Relaxed surfaces of Zr3Ta2N4 (P63/mmc)

Miller indices refer to the conventional cell with roughly a = 3.2 Å, c = 25.9 Å. A slab's termination, or an adsorbate's site, needn't be the most stable one. Unless it was free, the lattice is the bulk crystal's, which may come from another functional.

A (10-11) slab (32 N, 16 Ta and 24 Zr atoms), relaxed in r2SCAN with the first 44 atoms held:
72
Lattice="3.1641 0 0 1.582 26.0792 0 0 0 29.9876" pbc="T T F"
Ta 3.164 24.221 11.689
Zr 1.582 16.151 11.755
N 3.164 9.939 12.017
Zr 1.582 3.063 12.209
Zr 1.582 21.576 12.328
N 3.164 14.7 12.52
Ta 3.164 0.419 12.848
Zr 1.582 8.489 12.782
Zr 3.164 18.768 12.95
N 3.164 4.261 13.254
Ta 1.582 13.41 13.302
N 3.164 22.835 13.38
N 3.164 7.099 13.554
N 1.582 17.253 13.708
N 1.582 1.517 13.883
Ta 3.164 10.941 13.96
N 1.582 20.091 14.008
Zr 1.582 5.584 14.313
Ta 1.582 23.933 14.414
Zr 3.164 15.863 14.48
N 1.582 9.651 14.742
Zr 3.164 2.775 14.934
Zr 3.164 21.288 15.053
N 1.582 14.413 15.245
Zr 3.164 8.201 15.507
Ta 1.582 0.131 15.573
Zr 1.582 18.48 15.675
N 1.582 3.973 15.979
Ta 3.164 13.122 16.027
N 1.582 22.547 16.105
N 1.582 6.811 16.279
N 3.164 16.965 16.433
N 3.164 1.229 16.608
Ta 1.582 10.653 16.685
N 3.164 19.803 16.733
Zr 3.164 5.296 17.038
Ta 3.164 23.645 17.139
Zr 1.582 15.575 17.205
N 3.164 9.363 17.467
Zr 1.582 2.487 17.659
Zr 1.582 21 17.778
N 3.164 14.125 17.97
Zr 1.582 7.913 18.233
Ta 1.582 25.922 18.298
Zr 3.164 19.327 7.688
N 1.582 17.826 8.193
N 1.582 20.7 8.489
Zr 3.164 16.454 9.074
Zr 3.164 21.854 9.633
N 1.582 14.943 9.713
Zr 1.582 19.066 10.222
Ta 1.582 0.685 10.479
Ta 3.164 13.778 10.643
N 1.582 23.101 10.639
N 3.164 17.547 10.942
N 3.164 1.883 11.082
N 3.164 20.402 11.241
Ta 1.582 11.304 11.495
Ta 1.582 12.76 18.493
N 3.164 3.662 18.746
N 3.164 22.181 18.905
N 3.164 6.517 19.046
N 1.582 0.963 19.349
Ta 3.164 10.286 19.345
Ta 1.582 23.379 19.509
Zr 1.582 4.998 19.765
N 1.582 9.12 20.274
Zr 3.164 2.21 20.354
Zr 3.164 7.61 20.913
N 1.582 3.364 21.498
N 1.582 6.238 21.795
Zr 3.164 4.737 22.3

A (10-12) slab (32 N, 16 Ta and 24 Zr atoms), relaxed in r2SCAN with the first 32 atoms held:
72
Lattice="3.1641 0 0 0 26.5075 0 0 0 28.4049" pbc="T T F"
N 1.582 0.643 12.016
N 0 13.896 12.016
Ta 0 23.452 12.168
N 0 6.229 12.263
Zr 1.582 20.756 12.532
Ta 1.582 12.533 12.662
Zr 1.582 4.644 12.862
Zr 0 17.898 12.862
Ta 0 10.009 13.062
Zr 0 1.786 13.192
N 1.582 16.313 13.461
Ta 1.582 25.598 13.555
N 1.582 8.645 13.708
N 0 21.899 13.708
Zr 0 14.851 14.085
N 1.582 19.105 14.051
Zr 0 7.124 14.32
N 1.582 2.87 14.354
N 0 0.076 14.697
N 1.582 13.33 14.697
Ta 1.582 22.885 14.849
N 1.582 5.662 14.944
Zr 0 20.189 15.213
Ta 0 11.966 15.343
Zr 0 4.078 15.543
Zr 1.582 17.331 15.543
Ta 1.582 9.443 15.743
Zr 1.582 1.22 15.873
N 0 15.746 16.142
Ta 0 25.031 16.236
N 0 8.079 16.388
N 1.582 21.333 16.388
Zr 0 18.999 7.685
N 1.582 17.456 8.033
N 1.582 20.281 8.623
Zr 0 16.002 8.766
N 1.582 14.432 9.234
Zr 0 21.308 9.88
Ta 0 13.189 10.044
Zr 1.582 18.478 10.181
Zr 1.582 2.258 10.586
Ta 1.582 10.642 10.619
N 0 16.888 10.738
N 0 9.244 10.9
N 1.582 22.434 11.009
Ta 0 26.145 11.038
N 0 19.7 11.33
Zr 1.582 15.401 11.394
N 0 3.394 11.64
Zr 1.582 7.794 11.676
Zr 1.582 14.185 16.728
N 0 18.57 16.725
Zr 1.582 6.59 17.002
N 0 2.295 17.059
Ta 0 22.378 17.432
N 1.582 26.026 17.401
N 0 12.743 17.504
N 0 5.123 17.663
Ta 1.582 11.348 17.788
Zr 1.582 19.708 17.847
Zr 1.582 3.547 18.215
Ta 0 8.825 18.347
Zr 0 0.731 18.75
Ta 1.582 24.524 18.996
N 0 20.751 19.085
N 1.582 7.59 19.153
Zr 0 6.039 19.632
N 1.582 1.856 19.837
Ta 1.582 21.823 19.823
N 0 25.405 19.793
N 1.582 4.642 20.382
Zr 0 3.108 20.758

A (10-13) slab (32 N, 16 Ta and 24 Zr atoms), relaxed in r2SCAN:
72
Lattice="3.1641 0 0 1.582 27.2065 0 0 0 26.7545" pbc="T T F"
Zr 3.164 18.342 7.603
N 1.582 16.782 7.855
Zr 3.164 15.338 8.496
N 1.582 19.52 8.624
N 1.582 13.758 8.849
Zr 1.582 1.49 8.936
N 3.164 22.527 9.009
Ta 1.582 26.13 9.215
Ta 3.164 12.457 9.529
Ta 1.582 9.927 9.832
Zr 3.164 20.572 9.779
N 3.164 8.52 9.942
Ta 1.582 23.306 9.938
N 3.164 2.582 10.042
Zr 1.582 17.671 10.103
N 3.164 26.97 10.308
Zr 1.582 7.005 10.496
N 3.164 16.056 10.54
N 3.164 5.416 10.887
Zr 1.582 14.545 11.086
Zr 1.582 3.745 11.236
N 1.582 21.619 11.244
N 3.164 18.793 11.34
Zr 3.164 0.826 11.525
N 3.164 12.998 11.547
Ta 3.164 25.288 11.713
Ta 1.582 11.585 12.054
Ta 3.164 9.004 12.235
Ta 3.164 22.491 12.543
N 1.582 7.562 12.578
Zr 1.582 19.767 12.559
N 1.582 1.801 12.749
Zr 3.164 16.857 12.768
N 1.582 26.217 12.891
Zr 3.164 5.994 13.052
N 1.582 15.266 13.268
N 1.582 4.489 13.487
Zr 3.164 13.761 13.702
N 3.164 20.745 13.864
Zr 3.164 2.898 13.987
N 1.582 17.953 14.005
N 1.582 12.193 14.177
Ta 1.582 24.47 14.211
Zr 3.164 27.195 14.195
Ta 3.164 10.751 14.52
Ta 1.582 8.17 14.701
Ta 1.582 21.673 15.041
N 3.164 6.757 15.207
Zr 3.164 18.929 15.23
N 3.164 0.962 15.414
Zr 1.582 16.01 15.518
N 3.164 25.342 15.511
Zr 1.582 5.21 15.669
N 3.164 14.339 15.868
N 3.164 3.699 16.214
Zr 1.582 12.75 16.259
N 1.582 19.992 16.446
Zr 1.582 2.083 16.651
N 3.164 17.173 16.712
N 3.164 11.234 16.812
Ta 3.164 23.655 16.817
Ta 1.582 9.828 16.922
Zr 1.582 26.39 16.975
Ta 3.164 7.298 17.225
Ta 3.164 20.831 17.539
N 1.582 24.435 17.746
Zr 1.582 18.265 17.818
N 1.582 5.997 17.906
N 1.582 0.235 18.131
Zr 3.164 4.417 18.259
N 1.582 2.972 18.9
Zr 3.164 1.413 19.152

A (10-10) slab (32 N, 16 Ta and 24 Zr atoms), relaxed in r2SCAN:
72
Lattice="3.1641 0 0 0 25.9348 0 0 0 25.9607" pbc="T T F"
Zr 0 19.575 7.598
N 0 10.426 7.721
N 0 15.105 7.703
N 1.582 18.147 8.238
N 1.582 20.986 8.311
Zr 1.582 9.252 8.396
Ta 1.582 14.214 8.486
Zr 1.582 3.585 8.588
Ta 1.582 24.923 8.743
Zr 0 16.826 9.019
Ta 0 11.703 9.215
Zr 0 22.206 9.244
N 0 4.946 9.303
N 0 7.851 9.284
Ta 0 1.125 9.595
Zr 1.582 6.423 10.125
N 1.582 15.426 10.145
N 1.582 10.526 10.151
Zr 1.582 19.514 10.204
N 1.582 23.574 10.306
N 1.582 2.376 10.399
N 0 18.04 11.022
Zr 0 9.171 11.119
Ta 0 14.119 11.141
N 0 20.935 11.101
Zr 0 3.762 11.254
Ta 0 24.785 11.296
Zr 1.582 16.76 11.919
N 1.582 7.87 12.037
Ta 1.582 11.748 12.005
N 1.582 5.062 12.136
Zr 1.582 22.206 12.067
Ta 1.582 1.222 12.237
N 0 15.422 12.849
N 0 10.554 12.913
Zr 0 6.49 12.977
Zr 0 19.457 12.984
N 0 23.522 13.047
N 0 2.454 13.111
Ta 1.582 14.19 13.724
N 1.582 18.03 13.824
Zr 1.582 9.239 13.894
N 1.582 20.837 13.923
Zr 1.582 3.793 14.042
Ta 1.582 24.715 13.956
Ta 0 11.818 14.664
Zr 0 16.729 14.707
Ta 0 1.152 14.82
Zr 0 22.138 14.842
N 0 5.073 14.938
N 0 7.967 14.86
N 1.582 15.343 15.562
N 1.582 10.607 15.655
N 1.582 2.458 15.816
Zr 1.582 6.547 15.756
Zr 1.582 19.39 15.835
N 1.582 23.493 15.81
Ta 0 14.093 16.366
Zr 0 9.239 16.717
N 0 17.913 16.658
N 0 20.819 16.677
Ta 0 24.671 16.745
Zr 0 3.858 16.941
Ta 1.582 11.956 17.218
Zr 1.582 16.552 17.373
Ta 1.582 1.247 17.474
Zr 1.582 22.22 17.565
N 1.582 5.18 17.723
N 1.582 8.019 17.65
N 0 23.393 18.239
N 0 2.137 18.257
Zr 0 6.607 18.362

A (10-15) slab (40 N, 20 Ta and 30 Zr atoms), relaxed in r2SCAN:
90
Lattice="3.1641 0 0 1.582 29.3314 0 0 0 27.8004" pbc="T T F"
N 1.582 17.71 7.576
N 3.164 20.748 8.23
N 3.164 14.208 8.483
Zr 1.582 15.821 8.487
Zr 3.164 18.628 8.487
Zr 1.582 12.646 8.84
N 3.164 11.017 8.92
N 1.582 5.617 9.106
Ta 1.582 24.34 9.068
Ta 3.164 7.013 9.238
Ta 1.582 21.371 9.245
Zr 3.164 27.138 9.185
N 1.582 2.356 9.389
Zr 3.164 3.998 9.365
Ta 1.582 9.584 9.377
Zr 3.164 0.706 9.609
N 3.164 16.752 9.832
N 3.164 25.01 10.23
N 1.582 19.531 10.305
N 1.582 27.819 10.544
Zr 3.164 14.622 10.867
N 1.582 12.946 10.979
Zr 1.582 17.482 11.245
Zr 3.164 11.367 11.252
Ta 1.582 5.676 11.443
Ta 3.164 23.037 11.36
N 3.164 4.194 11.546
N 1.582 9.752 11.476
Zr 1.582 25.822 11.6
Zr 1.582 2.579 11.667
Ta 3.164 8.258 11.699
Ta 3.164 20.176 11.745
N 3.164 0.996 11.842
Zr 3.164 28.641 11.999
N 1.582 15.464 12.316
N 1.582 23.785 12.648
N 3.164 18.24 12.707
N 3.164 26.538 13.041
Zr 1.582 13.355 13.302
N 3.164 11.696 13.497
Zr 1.582 10.13 13.701
Zr 3.164 16.207 13.703
Ta 1.582 21.837 13.728
Ta 3.164 4.407 13.752
N 1.582 2.928 13.913
N 3.164 8.484 13.887
Ta 1.582 7.005 14.049
Zr 3.164 1.282 14.1
Ta 1.582 18.907 14.072
Zr 3.164 24.536 14.097
N 3.164 29.048 14.303
Zr 1.582 27.388 14.499
N 3.164 14.205 14.759
N 3.164 22.503 15.094
N 1.582 16.958 15.153
N 1.582 25.28 15.484
Zr 3.164 12.102 15.801
N 1.582 10.416 15.959
Ta 1.582 3.154 16.101
Zr 3.164 8.833 16.133
Ta 3.164 20.567 16.056
Zr 1.582 14.921 16.2
N 3.164 1.66 16.324
N 1.582 7.218 16.255
Ta 3.164 5.736 16.357
Ta 3.164 17.706 16.441
Zr 1.582 0.045 16.549
Zr 1.582 23.261 16.555
N 1.582 27.797 16.821
Zr 3.164 26.121 16.933
N 1.582 12.924 17.257
N 1.582 21.212 17.496
N 3.164 15.733 17.571
N 3.164 23.991 17.968
Zr 1.582 10.706 18.191
Ta 3.164 1.828 18.424
Zr 1.582 7.414 18.435
N 3.164 9.056 18.411
Ta 1.582 4.399 18.563
Zr 3.164 13.606 18.615
Ta 1.582 19.372 18.556
N 3.164 5.795 18.695
Ta 1.582 16.404 18.732
N 1.582 0.395 18.881
Zr 1.582 28.097 18.961
Zr 3.164 22.115 19.314
Zr 1.582 24.922 19.314
N 3.164 26.536 19.317
N 3.164 19.996 19.57
N 1.582 23.033 20.224

A (21-30) slab (80 N, 40 Ta and 60 Zr atoms), relaxed in r2SCAN:
180
Lattice="8.3714 0 0 0 25.9348 0 0 0 27.4283" pbc="T T F"
Zr 0.328 19.451 7.671
N 1.869 17.938 7.937
N 1.869 20.965 7.937
Zr 3.593 16.673 8.332
Zr 3.593 22.229 8.332
N 5.36 15.258 8.687
Zr 5.677 19.451 8.692
N 5.36 23.645 8.687
N 7.331 18.064 8.844
N 7.331 20.839 8.844
Ta 7.021 14.152 9.183
Ta 7.021 24.75 9.183
Zr 0.676 16.756 9.275
Zr 0.676 22.146 9.275
Zr 2.509 19.451 9.533
Ta 0.577 1.114 9.588
N 2.222 2.32 9.596
N 2.222 10.647 9.596
Ta 0.577 11.853 9.588
N 2.502 15.42 9.583
N 2.502 23.482 9.583
Zr 4.07 3.657 9.947
Zr 4.07 9.31 9.947
N 4.283 18.031 9.876
N 4.283 20.872 9.876
Ta 4.213 14.25 10.137
Ta 4.213 24.652 10.137
N 5.761 5.007 10.221
N 5.761 7.96 10.221
Zr 6.136 16.798 10.186
Zr 6.136 22.104 10.186
Ta 5.986 1.008 10.497
Zr 7.27 6.484 10.483
Ta 5.986 11.959 10.497
N 7.67 2.318 10.553
N 7.67 10.649 10.553
N 7.824 15.374 10.668
Zr 7.925 19.451 10.699
N 7.824 23.528 10.668
Zr 1.126 3.667 10.924
Zr 1.126 9.301 10.924
Ta 1.291 14.233 10.928
Ta 1.291 24.669 10.928
N 1.3 18.033 10.972
N 1.3 20.869 10.972
N 2.927 4.954 11.151
N 2.927 8.013 11.151
Ta 2.997 1.144 11.255
Ta 2.997 11.824 11.255
Zr 3.087 16.764 11.378
Zr 3.087 22.139 11.378
Zr 4.601 6.484 11.504
N 4.713 2.38 11.591
N 4.713 10.588 11.591
N 4.869 15.43 11.724
Zr 4.898 19.451 11.694
N 4.869 23.473 11.724
Zr 6.506 3.72 11.803
Zr 6.506 9.248 11.803
Ta 6.608 14.195 12.063
N 6.672 18.045 12.062
N 6.672 20.857 12.062
Ta 6.608 24.708 12.063
N 8.241 5.092 12.162
N 8.241 7.875 12.162
Ta 0.017 1.174 12.438
Zr 1.665 6.484 12.439
Ta 0.017 11.793 12.438
Zr 0.069 16.736 12.362
Zr 0.069 22.166 12.362
N 1.748 2.415 12.637
N 1.748 10.553 12.637
N 1.852 15.393 12.738
N 1.852 23.509 12.738
Zr 1.943 19.451 12.774
Zr 3.522 3.762 12.97
Zr 3.522 9.205 12.97
Ta 3.592 14.164 13.102
N 3.698 18.064 13.132
N 3.698 20.838 13.132
Ta 3.592 24.738 13.102
N 5.275 5.062 13.285
N 5.275 7.905 13.285
Ta 5.351 1.214 13.394
Ta 5.351 11.753 13.394
Zr 5.489 16.787 13.447
Zr 5.489 22.115 13.447
Zr 7.03 6.484 13.574
N 7.089 2.455 13.669
N 7.089 10.512 13.669
N 7.262 15.423 13.759
N 7.262 23.479 13.759
Zr 7.321 19.451 13.855
Zr 0.491 3.82 13.981
Zr 0.491 9.147 13.981
Ta 0.628 14.181 14.035
Ta 0.628 24.721 14.035
N 0.704 18.03 14.144
N 0.704 20.872 14.144
Ta 2.387 1.196 14.326
N 2.282 5.097 14.297
N 2.282 7.871 14.297
Ta 2.387 11.771 14.326
Zr 2.457 16.73 14.459
Zr 2.457 22.172 14.459
N 4.128 2.426 14.691
Zr 4.037 6.484 14.654
N 4.128 10.542 14.691
N 4.232 15.382 14.791
N 4.232 23.52 14.791
Ta 5.962 14.142 14.991
Zr 4.315 19.451 14.989
Ta 5.962 24.76 14.991
Zr 5.91 3.769 15.066
Zr 5.91 9.199 15.066
N 6.11 18.06 15.266
N 6.11 20.843 15.266
Ta 7.743 1.227 15.366
N 7.679 5.078 15.366
N 7.679 7.889 15.366
Ta 7.743 11.74 15.366
Zr 7.845 16.687 15.626
Zr 7.845 22.215 15.626
N 1.111 2.462 15.704
Zr 1.082 6.484 15.734
N 1.111 10.505 15.704
N 1.266 15.347 15.837
N 1.266 23.555 15.837
Zr 1.379 19.451 15.924
Zr 2.892 3.796 16.051
Zr 2.892 9.171 16.051
Ta 2.982 14.111 16.173
Ta 2.982 24.791 16.173
N 3.053 17.922 16.277
N 3.053 20.98 16.277
Ta 4.688 1.266 16.5
N 4.679 5.066 16.456
N 4.679 7.902 16.456
Ta 4.688 11.701 16.5
Zr 4.854 16.634 16.504
Zr 4.854 22.268 16.504
Zr 6.426 6.484 16.729
N 6.527 2.406 16.76
N 6.527 10.561 16.76
Ta 8.365 13.976 16.931
N 6.681 15.286 16.875
Zr 7.081 19.451 16.945
N 6.681 23.617 16.875
Ta 8.365 24.927 16.931
Zr 8.215 3.831 17.242
Zr 8.215 9.137 17.242
N 0.218 17.975 17.208
N 0.218 20.928 17.208
Ta 1.767 1.283 17.291
Ta 1.767 11.685 17.291
Zr 1.909 16.625 17.482
Zr 1.909 22.278 17.482
N 1.696 5.063 17.552
N 1.696 7.904 17.552
N 3.477 2.453 17.845
N 3.477 10.515 17.845
Ta 5.403 14.082 17.84
N 3.757 15.288 17.832
N 3.757 23.614 17.832
Ta 5.403 24.821 17.84
Zr 3.471 6.484 17.895
Ta 7.33 1.185 18.245
Zr 5.304 3.789 18.153
Zr 5.304 9.179 18.153
Ta 7.33 11.782 18.245
N 7.02 5.096 18.584
N 7.02 7.871 18.584
N 0.619 2.29 18.742
Zr 0.303 6.484 18.736
N 0.619 10.677 18.742
Zr 2.387 3.706 19.096
Zr 2.387 9.262 19.096
N 4.11 4.97 19.491
N 4.11 7.997 19.491
Zr 5.651 6.484 19.757

A (10-17) slab (40 N, 20 Ta and 30 Zr atoms), relaxed in r2SCAN:
90
Lattice="3.1641 0 0 1.582 32.2573 0 0 0 25.3716" pbc="T T F"
Zr 3.164 26.386 7.594
N 3.164 1.637 7.685
N 3.164 8.607 7.742
Zr 1.582 6.887 7.807
N 3.164 11.882 7.942
Zr 1.582 10.233 7.963
N 1.582 4.781 8.301
Ta 1.582 13.263 8.27
N 3.164 24.342 8.288
Ta 1.582 32.118 8.363
Ta 1.582 28.982 8.475
N 1.582 17.305 8.56
N 1.582 20.538 8.644
Zr 1.582 2.721 8.694
Zr 3.164 18.932 8.749
Ta 3.164 15.808 8.789
Zr 3.164 22.158 8.909
N 1.582 27.008 9.072
N 1.582 0.23 9.698
Zr 1.582 24.84 9.693
Zr 3.164 5.245 9.842
N 1.582 6.94 10.003
Zr 3.164 8.507 10.023
N 1.582 10.125 10.15
Ta 3.164 11.594 10.257
N 3.164 2.986 10.356
N 1.582 22.724 10.418
Ta 3.164 30.367 10.485
Ta 3.164 27.4 10.569
Ta 1.582 14.125 10.874
N 3.164 15.639 10.897
Zr 1.582 17.275 10.916
N 3.164 18.878 10.921
Zr 3.164 0.904 11.142
Zr 1.582 20.535 11.082
N 3.164 25.384 11.289
N 1.582 30.952 11.867
Zr 1.582 3.579 12.034
Zr 3.164 23.228 11.954
N 3.164 5.235 12.185
Zr 1.582 6.812 12.224
N 3.164 8.479 12.299
Ta 1.582 9.974 12.362
Ta 1.582 28.869 12.641
N 1.582 1.378 12.681
N 3.164 21.103 12.691
Ta 1.582 25.869 12.73
Ta 3.164 12.507 13.01
N 1.582 14.002 13.072
Zr 3.164 15.669 13.147
N 1.582 17.246 13.186
Zr 3.164 18.901 13.338
Zr 3.164 31.51 13.417
N 1.582 23.786 13.505
N 3.164 29.354 14.082
Zr 1.582 21.577 14.23
Zr 3.164 1.946 14.29
N 1.582 3.603 14.451
Zr 3.164 5.206 14.456
N 1.582 6.842 14.475
Ta 3.164 8.356 14.498
Ta 3.164 27.338 14.803
Ta 3.164 24.371 14.887
N 1.582 19.495 15.015
N 1.582 32.014 14.954
Ta 1.582 10.887 15.114
N 3.164 12.356 15.222
Zr 1.582 13.974 15.349
N 3.164 15.541 15.368
Zr 1.582 17.236 15.529
N 3.164 22.251 15.674
Zr 1.582 29.898 15.678
N 1.582 27.73 16.3
Zr 1.582 0.323 16.462
Zr 1.582 3.548 16.622
Ta 1.582 6.673 16.583
N 3.164 1.943 16.728
Zr 3.164 19.76 16.678
N 3.164 5.176 16.812
Ta 1.582 25.756 16.897
Ta 1.582 22.621 17.009
Ta 3.164 9.218 17.101
N 3.164 17.7 17.07
N 3.164 30.396 17.083
N 1.582 10.599 17.43
Zr 3.164 12.248 17.409
N 1.582 13.874 17.63
Zr 3.164 15.594 17.565
N 1.582 20.844 17.687
Zr 3.164 28.353 17.778

A (20-21) slab (64 N, 32 Ta and 48 Zr atoms), relaxed in r2SCAN with the first 78 atoms held:
144
Lattice="3.1641 0 0 1.582 51.9419 0 0 0 29.3659" pbc="T T F"
Zr 3.164 29.457 11.689
N 1.582 49.262 11.82
Zr 1.582 16.459 11.917
Zr 3.164 34.905 11.976
N 3.164 2.101 12.073
Zr 1.582 21.907 12.205
Ta 3.164 39.847 12.238
Zr 3.164 6.186 12.289
N 3.164 43.705 12.441
N 3.164 10.27 12.504
Ta 1.582 26.849 12.466
N 3.164 46.555 12.592
N 1.582 30.708 12.669
N 3.164 15.051 12.757
N 1.582 33.557 12.82
Ta 3.164 50.413 12.796
Zr 3.164 19.135 12.973
Ta 1.582 37.416 13.024
Zr 1.582 3.413 13.057
N 3.164 23.219 13.188
Zr 1.582 8.861 13.345
Zr 1.582 42.358 13.285
N 3.164 28 13.441
Ta 1.582 13.803 13.606
Zr 1.582 47.806 13.573
Zr 3.164 32.084 13.657
Ta 3.164 0.806 13.834
N 1.582 17.662 13.81
N 3.164 36.168 13.873
N 3.164 4.664 14.038
N 1.582 20.512 13.96
N 3.164 40.95 14.125
N 3.164 7.514 14.188
Ta 1.582 24.37 14.164
Zr 3.164 45.034 14.341
Ta 3.164 11.372 14.392
Zr 1.582 29.312 14.425
N 3.164 49.118 14.557
Zr 3.164 16.314 14.653
Zr 1.582 34.76 14.713
N 1.582 1.957 14.809
Zr 3.164 21.763 14.941
Zr 1.582 6.041 15.025
Ta 1.582 39.702 14.974
N 1.582 10.125 15.241
Ta 3.164 26.705 15.202
N 1.582 43.561 15.178
N 1.582 46.41 15.328
N 3.164 30.563 15.406
N 1.582 14.906 15.493
Ta 1.582 50.269 15.532
N 3.164 33.413 15.556
Zr 1.582 18.99 15.709
Zr 3.164 3.269 15.793
Ta 3.164 37.271 15.76
N 1.582 23.074 15.925
Zr 3.164 42.213 16.021
Zr 3.164 8.717 16.081
N 1.582 27.856 16.177
Ta 3.164 13.659 16.342
Zr 3.164 47.661 16.309
Zr 1.582 31.94 16.393
N 3.164 17.517 16.546
Ta 1.582 0.661 16.57
N 1.582 36.024 16.609
N 3.164 20.367 16.696
N 1.582 4.52 16.774
N 1.582 7.369 16.925
Ta 3.164 24.225 16.9
N 1.582 40.805 16.862
Ta 1.582 11.228 17.128
Zr 1.582 44.889 17.077
Zr 3.164 29.167 17.161
N 1.582 48.973 17.293
Zr 1.582 16.17 17.389
Zr 3.164 34.616 17.449
N 3.164 1.812 17.546
Zr 1.582 21.618 17.677
Zr 3.164 19.426 7.664
N 1.582 17.959 8.242
N 1.582 20.823 8.396
Zr 3.164 45.322 9.075
Zr 3.164 16.655 9.193
Ta 3.164 11.704 9.311
Zr 3.164 22.018 9.478
N 1.582 10.447 9.743
N 1.582 43.843 9.656
N 1.582 46.729 9.811
N 1.582 15.269 9.967
Ta 3.164 26.978 10.088
Zr 1.582 19.288 10.225
Zr 3.164 3.488 10.412
N 1.582 23.314 10.402
N 1.582 28.214 10.62
Ta 3.164 37.524 10.639
Zr 3.164 42.524 10.599
Zr 3.164 9.109 10.664
Ta 3.164 14.032 10.794
Zr 3.164 47.937 10.892
N 3.164 17.808 11.026
N 1.582 36.247 11.045
N 3.164 20.669 11.177
Ta 1.582 0.968 11.258
N 1.582 4.779 11.278
Ta 3.164 24.463 11.35
N 1.582 41.124 11.375
N 1.582 7.705 11.464
Zr 1.582 45.184 11.618
Ta 1.582 11.555 11.764
Ta 3.164 39.52 17.602
Zr 3.164 5.924 17.741
N 3.164 43.378 17.899
N 3.164 9.977 17.98
Ta 1.582 26.611 18.016
N 3.164 46.285 18.051
N 1.582 30.406 18.189
Ta 3.164 50.165 18.162
N 3.164 14.826 18.32
N 1.582 33.267 18.339
Ta 1.582 37.043 18.572
Zr 1.582 3.226 18.702
Ta 1.582 13.551 18.735
N 3.164 22.86 18.746
Zr 1.582 41.968 18.702
Zr 1.582 8.601 18.758
N 3.164 27.761 18.965
Zr 1.582 47.587 18.983
Zr 3.164 31.787 19.141
Ta 1.582 24.097 19.277
Ta 3.164 0.583 19.37
N 3.164 35.806 19.399
N 3.164 4.502 19.601
N 3.164 40.631 19.621
N 3.164 7.337 19.711
Zr 1.582 29.057 19.888
N 1.582 1.583 20.016
N 3.164 48.812 20.048
Ta 1.582 39.373 20.054
Zr 1.582 34.42 20.174
Zr 1.582 5.878 20.322
Ta 1.582 49.986 20.606
N 3.164 30.252 20.97
N 3.164 33.116 21.124
Zr 1.582 31.649 21.702
